Relaxed structures: amorphous Ga28Ge27Se45

A learned potential made each cell by melting and quenching, and DFT then relaxed it at 0 K.

A cell of the glass, with its volume free (Ga28Ge27Se45), relaxed in r2SCAN+rVV10:
100
Lattice="13.6278 0 0 0 13.6278 0 0 0 13.6278" pbc="T T T"
Ga 11.37 2.882 0.336
Se 12.82 4.842 0.389
Ga 1.537 4.23 0.569
Ge 8.673 12.553 0.634
Se 12.92 11.31 0.74
Ge 5.874 1.726 0.887
Se 5.982 5.284 0.864
Ge 6.51 9.305 1.073
Ge 8.912 10.169 1.313
Se 9.565 3.874 1.645
Se 2.331 9.449 1.668
Se 12.463 1.505 2.019
Se 12.373 7.726 2.209
Ga 7.677 2.479 2.313
Ga 13.566 9.756 2.492
Se 2.489 0.053 2.558
Ga 4.979 0.231 2.605
Ge 5.656 7.172 2.629
Se 8.657 0.196 2.706
Se 5.532 11.513 2.668
Se 2.106 3.642 2.868
Se 8.079 6.991 2.897
Ga 3.181 11.329 2.944
Se 9.77 10.51 3.506
Ga 10.785 0.723 3.645
Ga 13.577 2.947 3.726
Se 4.958 4.85 4.166
Ge 2.61 5.7 4.434
Ga 12.179 7.291 4.495
Ga 8.564 8.694 4.507
Ga 0.055 10.822 4.637
Ge 7.38 2.884 4.715
Ge 5.798 0.93 4.872
Se 12.357 4.78 4.912
Ga 2.389 0.131 4.998
Ge 12.23 12.877 5.004
Se 9.807 2.34 5.311
Se 2.387 11.319 5.334
Se 6.437 9.422 5.416
Se 0.182 1.183 5.523
Ge 6.932 5.178 5.675
Se 7.285 12.704 5.8
Se 10.117 7.34 5.919
Se 13.607 8.706 5.936
Se 3.996 1.308 6.319
Se 2.087 4.316 6.55
Ga 9 0.528 6.651
Ge 5.937 7.46 6.653
Se 10.78 12.512 6.934
Ga 13.358 4.715 7.174
Se 3.492 7.882 7.472
Ga 11.767 8.368 7.493
Ge 6.011 4.705 7.949
Ge 7.127 11.408 8.004
Ga 13.38 0.338 8.125
Ga 3.655 5.437 8.105
Se 12.228 2.828 8.323
Se 4.794 11.717 8.58
Se 12.865 6.516 8.653
Ga 8.179 9.206 8.829
Se 8.633 1.523 8.854
Ge 7.188 6.802 8.942
Ge 10.639 9.705 9.138
Se 2.106 0.805 9.195
Ga 3.746 9.637 9.154
Se 1.332 10.261 9.315
Ga 6.636 2.862 9.466
Ge 9.285 5.421 9.534
Ga 10.685 12.078 9.507
Ge 8.295 12.863 9.684
Se 2.526 4.822 10.191
Ga 1.383 12.465 10.468
Se 12.644 13.133 10.53
Se 5.036 1.412 10.56
Ge 12.698 3.219 10.653
Ga 1.375 2.472 10.773
Ge 5.972 6.893 11.101
Ga 6.184 12.839 11.071
Ge 10.671 6.726 11.235
Se 7.783 4.315 11.283
Ge 0.614 8.983 11.327
Ge 11.683 8.992 11.254
Se 7.997 9.913 11.338
Ga 1.229 6.574 11.361
Se 4.339 8.866 11.388
Ge 12.716 5.448 11.606
Se 10.813 2.266 11.771
Ge 4.617 5.175 12.345
Ge 5.81 10.693 12.394
Se 2.634 12.283 12.469
Ga 4.595 2.684 12.646
Se 10.424 12.682 12.697
Ge 7.419 8.006 12.757
Se 7.3 0.453 13.023
Se 2.19 2.174 13.068
Ga 1.341 10.433 13.226
Ge 10.928 10.381 13.261
Se 9.543 6.935 13.404
Se 2.678 6.255 13.484
Ga 8.205 4.925 13.6

A cell of the glass, with its volume free (Ga28Ge27Se45), relaxed in r2SCAN+rVV10:
100
Lattice="13.5727 0 0 0 13.5727 0 0 0 13.5727" pbc="T T T"
Se 1.412 8.564 0.143
Ge 8 6.906 0.172
Se 11.245 8.221 0.177
Ge 8.869 9.256 0.248
Ga 12.859 9.993 0.437
Ga 10.582 0.456 0.628
Se 5.662 9.857 0.563
Se 8.905 12.365 0.583
Se 9.898 2.936 0.785
Se 5.911 4.217 0.831
Ge 5.525 6.913 0.852
Se 2.133 12.445 0.963
Ge 11.917 4.297 1.183
Ga 3.643 3.711 1.275
Ga 11.181 6.52 2.055
Ga 1.551 7.589 2.337
Ge 8.781 6.308 2.407
Se 13.533 2.916 2.465
Ga 8.531 3.884 2.803
Se 2.949 5.636 2.757
Se 3.371 1.952 2.941
Ga 6.436 10.246 2.865
Se 12.832 10.249 2.886
Ga 1.514 11.171 3.043
Se 10.915 0.215 3.063
Se 7.632 1.495 3.239
Se 8.702 10.48 3.444
Se 2.921 9.274 3.506
Se 13.157 6.866 3.641
Ga 0.887 4.803 3.726
Se 4.919 12.018 3.743
Ga 5.386 0.861 3.94
Ga 8.549 8.15 4.031
Ga 11.913 2.142 4.112
Ga 12.309 12.219 4.21
Se 6.057 8.166 4.343
Se 10.267 3.792 4.64
Se 1.062 12.944 4.685
Se 5.755 4.559 4.939
Ga 3.794 3.263 5.06
Ge 8.716 2.005 5.524
Se 1.53 3.828 5.859
Se 9.964 7.949 5.935
Ga 2.418 9.12 5.996
Se 4.205 1.127 6.148
Ga 5.42 11.36 6.083
Se 11.077 11.759 6.181
Se 12.67 1.595 6.275
Se 0.12 9.529 6.27
Ge 10.547 0.518 6.568
Se 3.413 7.041 6.637
Ge 6.32 9.137 6.582
Ge 7.294 3.882 6.726
Se 7.134 12.903 6.732
Ga 0.938 11.68 6.845
Ga 6.298 1.624 7.323
Se 3.3 11.008 7.293
Ge 8.639 9.303 7.403
Ga 1.636 5.71 7.498
Se 12.954 6.434 7.571
Ga 5.321 7.654 8.273
Ga 8.611 11.64 8.315
Se 6.278 5.422 8.66
Se 9.912 4.173 8.818
Ge 12.023 9.07 8.831
Ge 9.887 0.048 8.878
Se 0.386 12.723 9.043
Ge 1.932 2.19 9.134
Ga 12.216 4.956 9.242
Se 12.999 2.629 9.307
Se 2.866 4.553 9.265
Ge 9.552 8.075 9.331
Ge 8.4 5.993 9.719
Se 6.098 1.558 9.791
Se 1.048 9.017 9.87
Ga 11.646 12.697 10.237
Ge 8.479 1.174 10.585
Se 5.239 8.437 10.558
Se 7.373 11.157 10.552
Ga 1.371 11.274 10.801
Se 11.344 10.378 10.962
Se 3.823 11.707 10.982
Ge 9.737 3.259 11.199
Ga 4.485 0.518 11.314
Ge 8.969 9.444 11.297
Ge 2.85 5.722 11.452
Se 12.426 5.998 11.481
Se 2.297 1.667 11.584
Ge 12.158 2.388 11.554
Ga 1.011 7.317 11.562
Ge 5.909 4.088 11.819
Ge 8.201 5.1 11.995
Ge 5.119 6.505 11.958
Ga 7.832 12.992 12.163
Ge 12.194 0.12 12.418
Ge 2.217 3.813 12.827
Ge 13.3 4.114 12.779
Ge 0.305 11.955 12.926
Se 5.667 0.201 13.38
Ga 4.301 11.681 13.427

A cell of the glass, with its volume free (Ga28Ge27Se45), relaxed in r2SCAN+rVV10:
100
Lattice="13.5458 0 0 0 13.5458 0 0 0 13.5458" pbc="T T T"
Ge 11.467 12.395 0.036
Ge 10.637 1.228 0.241
Se 4.917 11.808 0.328
Ge 7.338 11.902 0.422
Se 7.524 0.735 0.613
Se 6.507 8.346 0.796
Se 6.443 4.721 1.131
Ga 4.725 3.049 1.61
Se 2.679 4.39 2.145
Ga 7.776 10.102 2.105
Ge 11.687 11.017 2.105
Ga 9.658 2.643 2.175
Ge 10.465 6.764 2.237
Se 0.504 10.59 2.519
Se 12.103 3.213 2.663
Ge 8.31 4.684 2.798
Se 13.138 6.745 2.765
Ge 10.024 9.226 2.761
Se 3.147 8.324 2.948
Se 1.176 0.659 3.208
Se 10.897 12.83 3.549
Se 4.863 1.89 3.73
Ga 3.524 6.013 3.758
Ga 12.491 1.226 3.925
Ga 0.849 8.494 3.884
Ga 2.466 2.748 4.056
Se 5.85 6.256 4.171
Se 6.635 10.187 4.287
Se 8.778 1.401 4.444
Ga 6.989 3.219 4.436
Ga 12.735 4.916 4.375
Ga 1.151 12.09 4.46
Se 3.553 11.809 4.593
Ga 4.329 9.465 4.686
Se 10.353 5.034 5.236
Se 10.243 9.411 5.218
Ge 1.07 4.021 5.673
Se 2.341 6.023 5.816
Ga 10.911 11.726 5.818
Ga 10.033 2.728 5.976
Ga 8.013 9.326 6.13
Ge 0.5 9.04 6.244
Se 12.087 1.45 6.327
Ge 13.252 11.357 6.305
Ga 5.541 6.431 6.484
Se 12.579 7.196 6.526
Se 6.366 12.829 6.541
Ge 6.594 3.087 6.961
Se 4.506 8.709 7.019
Ge 4.048 11.946 7.105
Se 7.698 7.254 7.401
Ga 9.682 5.717 7.521
Se 3.369 0.844 7.617
Ge 0.488 2.613 7.701
Ge 7.788 11.181 7.75
Se 9.71 12.615 7.735
Se 4.893 4.532 7.758
Ga 2.168 8.765 7.993
Se 8.854 3.389 8.07
Ge 5.791 0.986 8.225
Ge 11.416 7.132 8.64
Ge 13.505 11.832 8.666
Se 12.342 3.977 8.968
Se 10.203 9.148 9.09
Se 2.042 6.733 9.344
Se 2.132 10.882 9.406
Ge 0.045 0.419 9.814
Ge 2.439 0.924 10.007
Se 2.444 3.315 10.025
Ga 13.204 6.151 10.008
Ga 5.311 6.669 9.972
Ge 11.761 10.713 10.031
Ge 6.809 11.127 10.054
Se 5.098 9.476 10.519
Ge 5.935 13.34 10.463
Ga 12.009 2.161 10.592
Se 6.522 3.285 10.961
Se 7.919 6.653 11.125
Ge 9.935 1.085 11.374
Ge 10.301 12.134 11.433
Ga 7.528 1.122 11.698
Ga 4.155 3.57 11.651
Ge 10.54 6.259 11.656
Se 12.893 9.427 11.684
Ga 1.467 10.408 11.719
Ga 2.159 6.786 11.824
Ga 3.896 13.465 11.847
Ge 8.319 10.85 11.909
Se 0.056 5.788 12.33
Ge 13.369 13.357 12.27
Se 4.247 5.821 12.451
Ga 7.689 4.663 12.566
Ga 8.274 8.522 12.648
Se 13.014 2.157 12.92
Se 10.002 4.238 12.931
Ga 4.899 9.608 12.925
Se 2.574 8.804 13.139
Se 1.9 12.399 13.074
Se 3.56 1.93 13.332
Se 10.49 7.986 13.54

A cell of the glass, with its volume free (Ga28Ge27Se45), relaxed in r2SCAN+rVV10:
100
Lattice="13.6057 0 0 0 13.6057 0 0 0 13.6057" pbc="T T T"
Ga 6.241 6.179 0.428
Ga 6.072 12.642 0.405
Se 2.959 4.13 0.528
Ga 10.045 12.441 0.826
Se 9.201 10.144 0.879
Se 8.897 6.719 0.984
Ga 1.877 0.154 1.067
Se 5.745 10.399 1.105
Ga 7.303 2.098 1.289
Ga 0.898 5.203 1.359
Se 1.644 11.055 1.38
Ge 4.323 0.397 1.485
Se 9.193 3.447 1.868
Ga 11.684 2.5 2.035
Se 1.495 7.476 1.973
Se 8.021 13.424 2.064
Se 11.949 12.366 2.334
Ge 4.593 4.69 2.431
Ga 3.82 10.577 2.526
Se 5.357 2.264 2.796
Se 1.302 1.617 2.89
Se 12.928 4.533 3.099
Se 11.145 8.203 3.203
Ga 13.279 7.004 3.423
Se 4.241 12.708 3.6
Ga 11.444 10.554 3.8
Ge 12.342 0.83 3.872
Se 3.832 8.704 3.98
Se 2.991 5.114 4.24
Ga 8.605 13.319 4.507
Ge 2.118 0.049 4.638
Se 7.547 7.523 4.718
Se 9.204 10.956 4.717
Se 13.547 10.599 4.947
Se 10.044 1.482 5.167
Ga 9.948 7.392 5.214
Se 10.256 5.066 5.494
Ga 5.644 9.12 5.454
Se 0.449 6.896 5.741
Ga 2.465 3.483 5.86
Se 6.657 13.449 5.935
Se 6.611 3.871 5.96
Ge 13.522 12.887 5.989
Se 3.482 1.4 6.131
Se 13.587 2.997 6.252
Ga 12.414 5.196 6.424
Ga 6.766 6.148 6.581
Ga 6.254 11.083 6.683
Ge 13.226 9.082 6.859
Ga 9.799 10.775 7.096
Se 4.79 7.467 7.217
Se 10.784 8.577 7.21
Ge 1.976 12.161 7.347
Ga 10.048 0.754 7.509
Se 11.352 12.345 7.882
Se 2.882 4.73 7.975
Ge 7.659 0.689 8.058
Ge 6.691 2.963 8.142
Se 7.848 10.46 8.439
Se 4.647 11.91 8.412
Ge 0.212 2.422 8.655
Se 7.97 6.543 8.72
Ge 0.667 10.571 8.708
Se 12.275 5.815 8.763
Ge 1.594 0.388 9.015
Se 11.479 1.914 9.183
Se 2.264 8.74 9.209
Ge 4.438 3.307 9.257
Ga 0.817 4.685 9.475
Ga 5.654 7.064 9.504
Ga 6.746 12.551 9.495
Ge 8.232 4.268 9.62
Ga 10.714 4.177 9.771
Ga 3.874 10.287 10.019
Se 3.478 1.368 10.263
Ge 12.362 9.987 10.263
Ge 4.924 5.135 10.867
Se 9.281 8.642 11.051
Se 9.025 0.547 11.157
Se 5.57 8.961 11.166
Ga 0.829 13.077 11.17
Ge 1.13 6.144 11.378
Ge 0.597 8.602 11.402
Se 3.005 11.734 11.79
Ge 7.275 12.624 11.848
Ge 7.113 4.406 11.933
Se 12.606 11.781 12.041
Ge 11.37 4.164 12.152
Ga 8.359 10.472 12.183
Ge 3.304 5.978 12.494
Ga 10.878 13.574 12.504
Se 6.286 2.283 12.731
Se 0.866 1.419 12.783
Ge 2.306 9.693 12.998
Ge 13.055 5.645 13.066
Ge 12.077 1.982 13.217
Ga 10.166 8.248 13.194
Ge 9.239 4.692 13.381
Ge 4.409 8.166 13.384
Se 12.475 7.977 13.564

A cell of the glass, with its volume free (Ga28Ge27Se45), relaxed in r2SCAN+rVV10:
100
Lattice="13.5618 0 0 0 13.5618 0 0 0 13.5618" pbc="T T T"
Se 12.695 2.816 0.022
Ga 1.076 6.908 0.084
Se 1.886 9.166 0.129
Ga 4.257 8.444 0.225
Se 9.905 8.903 0.237
Se 6.004 4.369 0.623
Se 2.455 4.972 0.591
Ga 10.68 6.67 0.721
Se 2.865 1.57 0.895
Se 6.32 0.314 1.042
Ga 7.42 8.465 1.08
Ga 10.707 10.968 1.302
Ga 11.862 0.997 1.58
Ga 0.349 4.203 1.599
Ge 8.116 3.477 1.85
Se 12.909 6.498 1.807
Ga 4.39 5.37 2.12
Se 9.058 5.896 2.352
Se 4.79 7.708 2.412
Ga 1.53 9.988 2.438
Ge 8.784 12.236 2.396
Se 3.554 11.359 2.569
Se 7.145 10.389 2.721
Se 12.792 10.78 2.714
Ga 2.241 13.525 2.725
Ga 13.404 13.171 2.878
Se 10.303 2.127 3.026
Se 0.676 2.955 3.57
Ge 6.894 3.882 4.216
Se 4.443 4.151 4.175
Ge 2.554 6.441 4.359
Ge 12.018 2.919 4.508
Se 1.159 8.691 4.48
Se 3.775 0.529 4.655
Ga 9.825 6.232 4.72
Se 9.763 11.832 4.725
Se 10.552 8.538 4.973
Ge 8.046 9.92 5.01
Ga 3.893 11.629 5.055
Se 7.417 6.018 5.439
Se 13.547 13.229 5.472
Se 7.306 1.771 5.634
Ge 11.782 5.056 5.589
Ga 9.404 0.398 5.831
Ga 0.674 5.631 5.836
Se 4.183 7.592 5.98
Ge 11.75 1.158 6.121
Ge 2.76 9.615 6.082
Se 6.152 11.62 6.1
Ga 3.406 1.963 6.671
Se 1.231 3.008 6.841
Ga 13.17 11.543 7.173
Ge 10.398 8.735 7.394
Se 4.819 3.719 7.522
Ge 0.373 7.195 7.801
Ge 0.988 9.579 7.809
Ge 6.943 2.633 7.931
Ge 10.888 4.858 7.908
Ge 7.02 6.235 7.948
Ge 10.877 11.126 7.918
Ge 9.117 12.874 8.007
Se 3.858 0.033 8.139
Ge 8.051 8.434 8.091
Ge 6.492 10.344 8.13
Ga 4.484 6.879 8.394
Ga 12.155 1.51 8.479
Ge 11.672 7.08 8.742
Ge 8.519 4.426 8.885
Se 0.3 13.293 9.042
Ga 1.236 3.908 9.079
Ga 5.938 0.797 9.249
Se 4.553 9.394 9.181
Ge 2.06 6.215 9.279
Ge 7.206 12.313 9.404
Se 9.993 0.979 9.563
Se 12.359 3.64 9.585
Ga 2.576 0.265 10.129
Se 1.416 9.867 10.185
Se 11.165 10.79 10.372
Se 8.239 8.402 10.517
Ga 13.437 11.575 10.71
Se 2.124 2.47 10.965
Ga 5.957 8.823 11.12
Ge 11.921 7.646 11.229
Se 5.593 2.002 11.339
Ga 10.276 12.901 11.338
Se 0.529 6.236 11.424
Ge 8.383 4.645 11.525
Se 3.491 12.309 11.711
Se 7.963 12.272 11.722
Se 4.809 6.818 11.976
Se 10.722 5.525 12.148
Ga 7.425 1.023 12.614
Se 9.221 2.553 12.712
Ga 0.991 1.456 12.911
Se 0.193 12.646 12.899
Ga 4.51 0.443 13.043
Ge 7.064 6.318 13.117
Se 5.802 10.155 13.115
Ge 11.362 12.88 13.452

A cell of the glass, with its volume free (Ga28Ge27Se45), relaxed in r2SCAN+rVV10:
100
Lattice="13.5548 0 0 0 13.5548 0 0 0 13.5548" pbc="T T T"
Ga 10.279 5.245 0.242
Se 6.498 13.033 0.428
Se 2.893 13.292 0.597
Ge 6.854 3.6 0.718
Ge 7.897 5.89 0.728
Se 7.665 9.563 0.683
Ge 1.382 9.882 0.842
Ge 4.329 7.34 0.852
Ga 5.663 10.886 1.039
Se 11.037 10.924 1.014
Ge 4.552 2.962 1.309
Ga 12.63 9.097 1.395
Se 8.634 2.22 1.48
Se 0.819 2.667 1.636
Ge 13.111 12.634 1.726
Ga 1.338 5.04 1.997
Se 3.809 5.16 1.994
Se 11.193 0.578 2.212
Ga 7.359 0.482 2.459
Se 10.998 4.452 2.603
Ge 1.804 0.519 2.658
Se 8.381 6.972 2.765
Ga 12.37 2.426 2.935
Ge 4.475 7.821 3.311
Se 4.845 10.391 3.313
Ge 3.828 1.773 3.37
Se 8.602 12.21 3.447
Se 11.411 8.343 3.486
Ga 12.099 6.083 4
Se 5.679 0.5 4.125
Ga 6.475 6.498 4.188
Se 0.923 5.77 4.255
Se 6.95 4.172 4.426
Se 1.477 9.789 4.547
Ga 6.826 11.058 4.616
Se 11.95 11.91 4.61
Se 3.101 3.158 5.146
Ge 2.605 7.609 5.13
Ga 12.693 9.633 5.083
Se 13.229 2.172 5.305
Se 8.42 9.347 5.41
Ga 9.67 12.515 5.742
Se 9.432 1.579 5.794
Ga 5.291 3.551 5.958
Se 2.229 13.035 6.032
Ga 13.419 13.315 5.97
Se 10.896 5.407 6.074
Ge 6.667 7.877 6.32
Ga 11.304 2.971 6.543
Ge 2.384 10.751 6.782
Se 6.181 11.674 6.924
Ga 4.816 9.543 7.103
Se 12.07 8.955 7.317
Se 5.659 1.565 7.395
Se 4.921 5.475 7.41
Ge 8.6 10.888 7.461
Se 0.944 5.467 7.662
Ga 12.388 6.493 7.713
Ga 8.02 1.866 7.763
Se 12.336 12.427 8.066
Se 7.887 7.705 8.414
Ge 0.334 10.449 8.354
Se 8.701 4.055 8.586
Se 12.312 2.619 8.774
Ga 6.85 5.633 8.886
Ge 1.915 0.812 9.127
Ge 4.063 2.053 9.296
Ga 3.91 4.445 9.413
Se 4.49 8.426 9.414
Ga 11.373 0.53 9.619
Se 8.896 0.552 9.633
Se 2.973 12.114 9.569
Se 10.989 6.309 9.717
Ge 1.918 5.691 9.865
Ge 0.506 9.277 10.504
Ga 12.103 4.331 10.611
Se 7.014 11.119 10.556
Ga 8.796 2.827 10.729
Ga 2.478 7.91 10.662
Se 10.272 9.821 10.905
Ga 11.949 8.142 11.032
Ga 4.912 12.342 11.017
Se 5.755 5.133 11.064
Ge 5.144 1.223 11.323
Ga 5.751 9.198 11.303
Ge 0.755 4.325 11.495
Ge 1.419 1.916 11.551
Se 11.402 0.066 11.942
Ge 6.732 2.999 11.897
Se 0.52 10.982 12.208
Se 10.669 3.302 12.282
Ga 11.617 11.226 12.267
Se 4.177 10.551 12.697
Ge 8.362 11.547 12.744
Ge 3.43 1.792 12.968
Ge 6.515 7.628 13.096
Ge 2.303 7.877 13.117
Ga 0.148 0.468 13.177
Ge 0.776 5.944 13.379
Se 12.057 7.026 13.355
